Relaxed surfaces of Bi2Te2S (R-3m)

Miller indices refer to the conventional cell with roughly a = 4.2 Å, c = 29.7 Å. A slab's termination, or an adsorbate's site, needn't be the most stable one. Unless it was free, the lattice is the bulk crystal's, which may come from another functional.

A (0001) slab (6 Bi, 3 S and 6 Te atoms), relaxed in r2SCAN+rVV10 with the first 5 atoms held:
15
Lattice="4.2668 0 0 -2.1334 3.6952 0 0 0 41.6217" pbc="T T F"
Te 0 2.463 17.28
Bi 0 0 19.078
S 2.133 1.232 20.811
Bi 0 2.463 22.544
Te 0 0 24.341
Te 0 0 7.23
Bi 2.133 1.232 8.994
S 0 2.463 10.725
Bi 0 0 12.45
Te 2.133 1.232 14.222
Te 2.133 1.232 27.399
Bi 0 2.463 29.171
S 0 0 30.896
Bi 2.133 1.232 32.628
Te 0 2.463 34.391
